Relaxed structures: amorphous Sn65In19Si16 oxide

A learned potential made each cell by melting and quenching, and DFT then relaxed it at 0 K.

A cell of the glass, with its volume free (In6O65Si6Sn22), relaxed in r2SCAN+rVV10:
99
Lattice="10.8884 0 0 0 10.8884 0 0 0 10.8884" pbc="T T T"
O 7.768 5.485 0.016
O 1.655 8.899 0.044
Sn 8.691 3.7 0.137
O 5.737 7.299 0.087
O 3.146 6.503 0.278
O 4.112 9.382 0.326
O 7.039 2.599 0.586
O 8.109 10.056 0.764
O 9.536 1.917 0.916
Sn 4.935 2.246 0.918
In 9.174 6.973 0.862
Sn 6.088 9.169 0.957
In 4.805 5.604 1.068
O 5.853 0.438 1.294
Sn 0.668 1.885 1.33
In 1.422 6.923 1.276
Sn 2.702 10.447 1.264
Sn 7.849 0.983 1.553
O 3.124 1.506 1.591
O 9.58 4.738 1.692
O 0.693 10.875 1.857
O 7.649 7.81 2.023
O 10.661 7.956 2.088
O 5.087 3.767 2.225
O 1.19 5.193 2.369
Si 10.743 4.414 2.849
O 5.478 8.98 2.908
O 0.231 2.84 2.966
O 5.24 6.313 2.993
O 2.736 7.108 3.061
O 2.427 9.641 3.054
Sn 0.303 9.433 3.338
O 7.519 1.55 3.379
Sn 6.848 7.56 3.81
O 9.655 10.618 3.803
Sn 5.217 4.593 4.061
Sn 3.799 8.458 4.062
O 10.481 5.021 4.324
O 3.304 4.235 4.425
O 5.215 0.684 4.538
O 7.08 5.601 4.474
In 1.597 6.106 4.453
Si 6.576 1.578 4.678
O 0.598 8.135 4.868
O 6.161 3.111 5.056
O 8.271 8.574 5.121
O 5.452 7.949 5.237
O 3.304 9.898 5.449
Sn 9.006 10.574 5.667
Si 4.212 0.309 5.786
O 3.017 7.345 5.836
O 7.449 0.933 5.908
O 0.692 2.551 5.966
O 3.246 1.551 6.084
Sn 2.58 3.381 6.052
O 0.41 10.603 6.067
O 1.573 5.072 6.251
O 8.538 3.464 6.375
In 10.462 4.45 6.445
Sn 7.267 5.002 6.368
O 5.161 5.127 6.384
O 9.004 5.972 6.358
In 1.577 8.776 6.651
Si 0.384 1.179 6.813
Sn 4.728 7.128 6.948
Sn 8.836 7.78 6.943
O 5.124 10.778 7.047
O 9.658 1.176 7.08
O 6.898 7.168 7.462
O 8.62 9.657 7.498
O 10.687 7.703 7.807
Sn 8.117 2.264 7.894
O 6.014 2.353 8.045
O 3.178 3.443 8.078
O 1.201 1.304 8.169
O 4.338 8.561 8.244
O 7.027 4.698 8.416
O 10.772 5.076 8.404
O 1.904 9.582 8.514
Sn 5.047 4.066 8.561
O 1.998 6.855 8.692
Sn 5.629 0.386 8.819
O 4.818 6.072 8.833
Si 0.415 6.499 8.87
O 7.639 0.751 9.118
O 9.234 3.086 9.275
Sn 6.834 6.564 9.44
Sn 2.369 2.155 9.46
Sn 8.431 9.837 9.582
O 8.426 7.816 9.757
Sn 3.315 7.927 9.786
O 6.332 9.619 9.754
Si 1.024 9.973 9.792
O 10.346 10.16 9.787
O 4.229 1.333 9.919
O 1.722 0.444 10.481
O 0.01 6.676 10.485
O 4.682 3.893 10.551
O 1.329 3.118 10.814

A cell of the glass, with its volume free (In6O63Si5Sn22), relaxed in r2SCAN+rVV10:
96
Lattice="10.9131 0 0 0 10.9131 0 0 0 10.9131" pbc="T T T"
O 10.027 1.622 0.012
O 4.494 2.338 0.209
O 3.874 7.304 0.265
Sn 0.369 3.188 0.363
O 7.431 3.44 0.368
O 1.552 1.415 0.527
O 6.495 8.43 0.588
O 2.013 4.216 0.716
Sn 5.891 10.24 0.737
O 7.228 0.863 0.835
Sn 0.427 8.015 0.964
O 10.337 9.692 1.006
In 8.743 5.239 1.058
Sn 3.206 1.006 1.533
Sn 6.034 2.604 1.508
O 9.967 6.885 1.823
Si 3.628 7.539 1.84
O 10.128 3.537 2.024
O 5.006 4.278 1.979
O 5.193 0.571 2.191
O 2.001 7.434 2.155
O 4.181 8.97 2.414
O 2.265 10.591 2.705
O 7.971 5.466 2.892
O 4.285 6.53 2.891
O 3.653 2.105 3.198
O 6.711 2.57 3.346
Si 4.523 4.984 3.341
Si 10.607 3.662 3.588
O 8.153 8.409 3.614
Si 3.24 9.673 3.615
O 0.005 5.245 3.846
Sn 9.31 6.826 3.81
O 0.918 2.671 3.863
O 3.04 4.676 4.04
In 1.741 6.461 4.071
O 7.035 0.109 4.315
Sn 5.433 1.186 4.277
Sn 7.516 4.19 4.345
O 5.617 4.879 4.538
O 0.067 7.708 4.534
O 9.357 3.31 4.586
O 2.587 8.633 4.682
O 4.096 10.593 4.679
Sn 2.615 2.703 4.835
Sn 7.647 9.401 5.204
O 8.344 5.853 5.403
O 4.504 2.396 5.615
O 7.163 3.065 5.98
O 6.034 8.719 6.132
O 2.128 1.192 6.193
O 1.564 6.302 6.2
O 9.051 8.253 6.34
O 0.325 9.935 6.304
In 2.788 10.131 6.441
Sn 0.323 7.966 6.52
O 1.948 3.757 6.568
In 5.434 3.978 6.679
O 4.064 5.442 6.802
In 8.997 3.213 6.856
O 10.374 1.741 7.002
Si 2.521 5.257 7.008
O 7.965 10.593 6.955
Sn 8.372 6.623 7.349
Sn 9.918 10.768 7.497
O 9.662 4.98 7.669
O 6.931 5.228 7.735
O 2.096 8.54 7.693
O 4.461 10.768 7.699
Sn 1.348 2.105 7.827
Sn 6.15 9.535 7.908
O 10.377 7.256 8.216
O 5.561 2.881 8.6
O 2.218 5.486 8.611
O 7.237 7.918 8.598
O 0.879 0.299 8.698
O 8.23 2.719 8.834
O 3.021 2.351 8.931
Sn 0.177 5.498 9.048
O 4.679 8.295 8.978
Sn 4.61 1.188 9.23
O 0.597 3.405 9.15
O 9.342 10.545 9.406
O 6.438 0.029 9.466
Sn 6.892 4.194 9.462
Sn 2.707 8.084 9.548
O 5.133 5.246 9.914
Sn 8.258 1.198 10.09
Sn 5.962 7.125 10.078
In 3.417 4.116 10.201
O 7.612 5.944 10.345
O 1.111 6.937 10.306
O 10.174 4.811 10.64
Sn 0.324 10.878 10.617
O 1.766 9.362 10.778
O 4.097 10.758 10.806

A cell of the glass, with its volume free (In8O66Si5Sn22), relaxed in r2SCAN+rVV10:
101
Lattice="11.0021 0 0 0 11.0021 0 0 0 11.0021" pbc="T T T"
O 8.836 1.655 0.007
O 4.193 1.985 0.001
O 2.261 3.874 0.019
O 0.599 1.222 0.115
O 8.355 5.53 0.572
O 8.338 8.411 0.6
Sn 2.331 1.839 0.788
O 5.682 8.514 0.795
O 7.193 10.784 0.806
Sn 3.913 9.435 0.89
Sn 0.365 10.28 0.944
O 0.452 5.658 0.984
Sn 9.872 6.925 1.02
O 2.307 10.693 1.19
Si 7.047 9.235 1.292
O 0.242 8.342 1.641
O 5.521 4.08 1.724
Sn 8.292 1.096 1.8
O 8.252 3.248 1.864
O 4.79 10.764 2.083
O 9.95 10.959 2.153
O 3.148 8.039 2.269
Sn 7.387 5.032 2.367
O 2.859 2.651 2.485
O 9.004 6.555 2.871
O 7.294 9.291 2.886
O 6.423 6.669 3.115
Sn 4.55 3.314 3.362
Sn 1.418 8.051 3.427
Si 4.599 0.028 3.631
O 3.563 5.035 3.558
In 4.437 6.966 3.569
O 0.644 6.207 3.725
O 8.439 1.116 3.769
O 0.884 9.855 3.822
O 5.399 1.502 3.895
O 0.664 1.553 3.919
O 3.085 0.327 4.02
O 6.526 4.026 4.035
Sn 7.852 7.898 4.131
Sn 10.292 0.015 4.176
In 1.689 4.401 4.287
O 5.054 9.777 4.55
Si 2.053 1.323 4.706
O 2.907 7.771 4.843
O 9.343 9.149 4.761
In 7.105 1.855 5.149
O 2.884 2.745 5.053
O 10.756 4.001 5.103
O 8.248 6.156 5.237
Sn 10.27 5.942 5.321
O 5.076 6.333 5.585
Sn 6.616 5.053 5.828
O 7.122 8.487 6.035
O 9.827 0.477 6.059
O 1.683 0.689 6.15
O 0.41 7.3 6.15
O 7.014 0.08 6.209
O 7.999 3.335 6.296
O 2.255 5.075 6.276
O 5.489 3.34 6.361
Sn 5.568 9.72 6.459
Sn 3.202 6.84 6.56
Sn 8.713 9.895 6.615
In 10.009 3.289 7.021
In 3.56 3.715 7.128
O 10.057 5.362 7.355
O 4.458 8.309 7.503
O 4.21 10.847 7.465
Si 1.545 1.013 7.701
O 9.588 8.409 7.746
O 6.9 5.245 7.825
O 0.199 1.874 8.033
O 4.004 5.81 8.129
Sn 10.988 6.975 8.133
O 1.99 7.742 8.086
O 2.785 1.979 8.193
Sn 6.845 3.214 8.22
O 8.555 10.622 8.523
O 6.426 1.327 8.584
O 1.527 10.655 8.57
Sn 3.096 9.439 8.655
O 8.808 2.961 8.773
O 4.732 3.376 8.881
In 5.869 6.699 8.885
O 6.905 8.391 9.005
Sn 4.561 1.199 9.07
In 9.923 0.946 9.434
O 1.14 5.559 9.394
Sn 8.753 8.863 9.586
In 2.917 6.441 9.856
O 10.033 7.238 9.967
O 4.153 10.502 10.052
O 6.786 3.778 10.244
O 10.31 10.018 10.313
O 2.894 8.394 10.438
O 10.632 3.676 10.464
O 4.766 5.913 10.65
Sn 8.704 3.639 10.814
Sn 4.86 3.925 10.843
Si 0.828 4.665 10.77

A cell of the glass, with its volume free (In6O67Si6Sn23), relaxed in r2SCAN+rVV10:
102
Lattice="10.8702 0 0 0 10.8702 0 0 0 10.8702" pbc="T T T"
O 6.609 1.657 0.122
O 0.589 3.333 0.209
O 3.401 3.402 0.27
Sn 1.361 10.146 0.365
O 10.208 0.221 0.513
O 2.478 0.971 0.526
O 7.764 9.885 0.467
O 3.786 6.161 0.574
O 10.389 8.661 0.565
O 7.756 3.874 0.757
Sn 10.671 6.635 0.924
Si 9.276 9.806 1.006
O 6.498 6.989 1.145
O 4.86 9.744 1.063
Sn 9.662 3.057 1.208
Si 3.926 4.657 1.188
Sn 4.787 7.803 1.53
Sn 1.982 2.646 1.552
O 5.391 4.353 1.722
Sn 7.814 5.722 1.8
O 9.837 4.992 1.929
O 4.927 1.497 2.048
Sn 6.531 2.708 2.184
O 2.68 4.582 2.278
O 1.543 10.176 2.304
O 8.454 1.893 2.453
O 0.199 2.32 2.457
O 0.551 7.228 2.693
O 3.187 7.714 2.743
O 9.301 9.794 2.661
Sn 5.414 10.534 2.785
O 8.474 7.099 3.155
O 7.484 4.212 3.302
O 2.549 2.123 3.439
O 5.509 8.605 3.449
Sn 0.425 9.226 3.53
In 2.058 6.046 3.64
O 6.81 0.479 3.846
Sn 8.734 0.487 3.94
O 5.449 3.039 4.179
O 10.689 0.365 4.297
O 4.093 10.789 4.314
Sn 0.715 2.199 4.415
O 0.945 4.253 4.361
Sn 3.745 8.666 4.523
Si 6.627 4.125 4.745
Si 8.868 7.377 4.68
Sn 3.894 1.903 4.899
O 10.196 8.315 4.904
O 6.216 5.632 4.977
O 3.67 6.649 5.015
O 1.839 8.979 4.976
O 9.062 5.987 5.53
O 7.853 8.355 5.577
O 10.083 2.931 5.713
Sn 10.649 4.893 5.847
O 1.232 6.31 5.808
O 1.953 1.568 5.859
O 7.365 3.298 5.892
O 8.523 0.504 6.029
O 3.492 3.882 6.096
In 6.22 7.206 6.215
O 4.826 8.787 6.265
O 4.647 1.444 6.745
Sn 3.097 5.865 6.737
In 0.809 8.25 6.76
O 10.865 10.15 6.928
Sn 8.65 2.367 7.09
Sn 8.821 9.634 7.153
O 5.006 5.892 7.482
Sn 4.796 10.367 7.497
Sn 1.321 0.672 7.576
O 2.822 10.249 7.645
O 10.747 5.043 7.847
O 9.768 7.919 7.77
Sn 3.86 3.09 7.87
O 2.39 7.429 7.868
O 6.86 9.841 7.871
O 10.379 1.751 8.176
O 7.111 6.992 8.204
O 7.318 1.671 8.427
O 8.363 4.078 8.38
O 2.162 2.31 8.532
O 2.879 4.911 8.596
In 8.994 6.142 8.646
Si 5.768 6.348 8.905
O 9.04 10.574 9.078
In 1.031 4.038 9.233
O 5.086 2.764 9.285
O 5.073 10.768 9.443
O 0.734 0.146 9.499
O 4.781 7.48 9.53
Sn 7.093 0.018 9.69
Si 10.08 0.874 9.672
Sn 7.051 3.304 9.705
O 6.144 5.113 9.835
Sn 2.811 6.986 9.774
O 9.216 2.137 10.33
O 1.079 6.058 10.367
In 4.419 1.358 10.799
O 8.972 6.326 10.769
O 2.472 8.634 10.761

A cell of the glass, with its volume free (In6O65Si6Sn22), relaxed in r2SCAN+rVV10:
99
Lattice="10.8533 0 0 0 10.8533 0 0 0 10.8533" pbc="T T T"
O 3.513 0.178 0.009
O 6.159 8.195 0.104
O 10.463 3.63 0.215
Sn 4.103 9.015 0.215
O 2.048 8.715 0.571
Sn 2.022 6.663 0.707
Sn 1.476 3.101 0.927
O 0.09 6.524 0.884
O 8.107 5.832 1.058
In 0.838 10.346 1.097
O 6.479 2.271 1.201
Sn 5.854 6.486 1.176
O 3.921 7.14 1.243
In 4.893 0.927 1.445
O 8.514 8.825 1.43
O 5.301 4.614 1.784
O 2.293 4.853 1.785
O 4.793 9.703 1.926
O 3.308 2.426 2.057
O 0.591 2.293 2.504
O 10.287 10.448 2.642
Sn 6.872 3.433 2.736
Si 8.277 6.071 2.72
Si 8.813 9.708 2.737
O 7.545 10.746 2.778
O 6.808 6.761 2.898
O 2.365 10.633 2.865
Sn 3.82 4.143 3.082
O 8.366 4.527 3.247
O 9.506 6.829 3.349
O 5.188 0.633 3.673
Sn 1.938 1.542 3.668
Sn 4.021 9.66 3.77
Si 6.769 0.523 4.049
O 7.378 2.044 4.115
O 5.53 3.89 4.147
O 2.969 8.013 4.077
O 8.842 9.247 4.289
O 5.735 8.881 4.454
O 3.396 2.341 4.685
O 3.35 4.913 4.89
O 1.212 6.24 4.942
In 10.383 10.513 4.953
O 0.521 8.654 5.088
O 0.968 3.537 5.173
Si 1.84 7.734 5.167
In 9.565 7.475 5.265
O 1.236 0.742 5.379
O 5.774 6.388 5.404
Si 1.834 4.854 5.528
O 6.994 0.117 5.621
O 9.607 1.472 5.663
Si 6.117 7.903 5.652
O 3.638 10.331 5.715
Sn 5.478 4.579 6.05
O 7.67 8.06 6.23
Sn 3.973 1.404 6.343
In 7.769 2.222 6.307
O 7.529 4.328 6.499
Sn 0.426 2.183 6.605
O 5.531 2.604 6.57
O 10.14 6.224 6.767
O 2.394 7.79 6.753
O 9.719 9.722 6.981
O 1.976 4.916 7.141
O 5.474 8.496 7.093
Sn 7.721 9.953 7.199
O 2.388 2.122 7.48
O 9.899 3.216 7.645
Sn 3.607 9.312 7.551
O 4.78 5.314 7.749
Sn 8.92 4.995 7.789
O 4.339 0.358 8.075
O 7.554 0.987 8.058
Sn 1.127 6.378 8.115
O 10.82 1.027 8.338
O 2.011 10.245 8.489
Sn 0.056 9.806 8.616
O 7.644 9.019 8.935
O 10.621 5.188 9.045
In 6.182 7.311 8.956
O 0.407 7.918 8.978
O 8.144 6.241 9.149
O 4.128 8.323 9.214
Sn 2.792 1.22 9.31
Sn 4.09 4.512 9.428
O 5.004 2.678 9.531
O 8.18 3.456 9.499
Sn 9.899 2.27 9.644
O 2.499 5.93 9.707
Sn 6.819 1.928 9.883
O 2.599 3.219 10.056
O 5.52 5.681 10.2
O 10.121 9.886 10.43
O 6.209 0.081 10.617
O 8.594 1.085 10.616
O 1.066 1.298 10.73
Sn 9.598 5.586 10.671
Sn 7.973 9.906 10.714

A cell of the glass, with its volume free (In6O63Si5Sn22), relaxed in r2SCAN+rVV10:
96
Lattice="10.7148 0 0 0 10.7148 0 0 0 10.7148" pbc="T T T"
Si 10.685 7.512 0.039
Sn 7.456 3.129 0.175
O 5.544 6.134 0.208
Sn 4.986 0.013 0.258
O 2.941 0.346 0.595
O 8.101 5.02 0.698
Sn 1.027 10.441 0.664
O 6.871 10.013 0.803
O 4.647 8.804 0.855
O 9.666 10.484 0.926
O 3.056 3.258 1.117
O 2.579 7.051 1.29
O 5.873 3.791 1.488
O 0.085 7.334 1.689
O 7.415 7.332 1.677
O 7.672 1.889 1.771
O 0.876 1.263 1.977
O 4.873 0.963 2.056
Sn 9.623 1.614 2.103
Sn 2.921 1.748 2.293
Sn 6.093 8.672 2.311
Sn 6.954 5.424 2.417
Si 1.623 7.648 2.403
O 1.529 9.301 2.469
O 9.997 3.411 2.822
Sn 6.057 2.325 2.987
In 9.206 7.833 3.13
O 7.72 9.287 3.45
O 8.681 5.907 3.501
O 5.637 6.373 3.59
O 7.187 3.795 3.72
O 4.795 9.029 3.659
O 9.313 0.613 3.829
O 1.727 6.867 3.768
O 4.243 2.696 3.858
O 2.47 0.847 4.052
O 6.571 0.812 4.22
Si 7.939 10.632 4.347
Sn 9.102 4.146 4.403
O 10.45 8.66 4.515
Sn 1.045 10.157 4.523
In 4.476 10.547 4.918
O 2.201 4.297 5.321
O 2.688 9.486 5.481
O 9.867 2.701 5.623
Sn 1.76 6.277 5.627
Sn 5.581 6.401 5.597
O 10.575 5.397 5.671
O 7.318 7.587 5.74
Sn 3.759 3.032 5.793
O 7.987 4.874 5.952
O 3.649 6.873 6.031
O 8.019 10.367 5.951
O 5.253 4.311 6.101
O 0.116 0.075 6.263
O 4.722 1.334 6.4
Sn 0.677 3.531 6.601
O 5.171 9.244 6.605
In 9.045 6.498 6.701
O 2.163 2.208 6.843
O 1.3 7.704 7.019
In 9.056 1.178 7.068
Sn 3.29 8.606 7.197
Sn 7.069 8.923 7.248
O 7.308 2.447 7.48
Sn 6.851 4.434 7.542
O 9.209 8.323 7.542
O 6.014 6.269 7.576
Sn 0.21 9.356 7.682
O 1.429 5.006 7.776
Sn 5.746 1.39 8.225
O 10.256 2.675 8.152
O 2.059 9.971 8.152
O 7.203 10.644 8.399
O 8.424 5.529 8.544
In 2.685 1.175 8.648
O 4.157 2.726 8.687
O 9.694 10.553 8.798
O 3.929 7.922 8.859
O 4.474 0.024 9.031
O 7.009 8.29 9.244
Si 1.509 5.14 9.392
O 6.384 4.143 9.488
Si 10.711 2.532 9.708
O 0.948 1.222 9.868
O 3.038 5.419 9.865
O 0.492 6.285 9.895
O 0.954 3.774 10.038
Sn 7.414 6.457 10.047
Sn 8.311 9.773 10.112
O 6.175 1.654 10.246
O 0.833 8.796 10.255
In 4.433 3.905 10.48
O 9.123 7.816 10.471
Sn 3.909 7.198 10.591
O 9.403 2.433 10.668
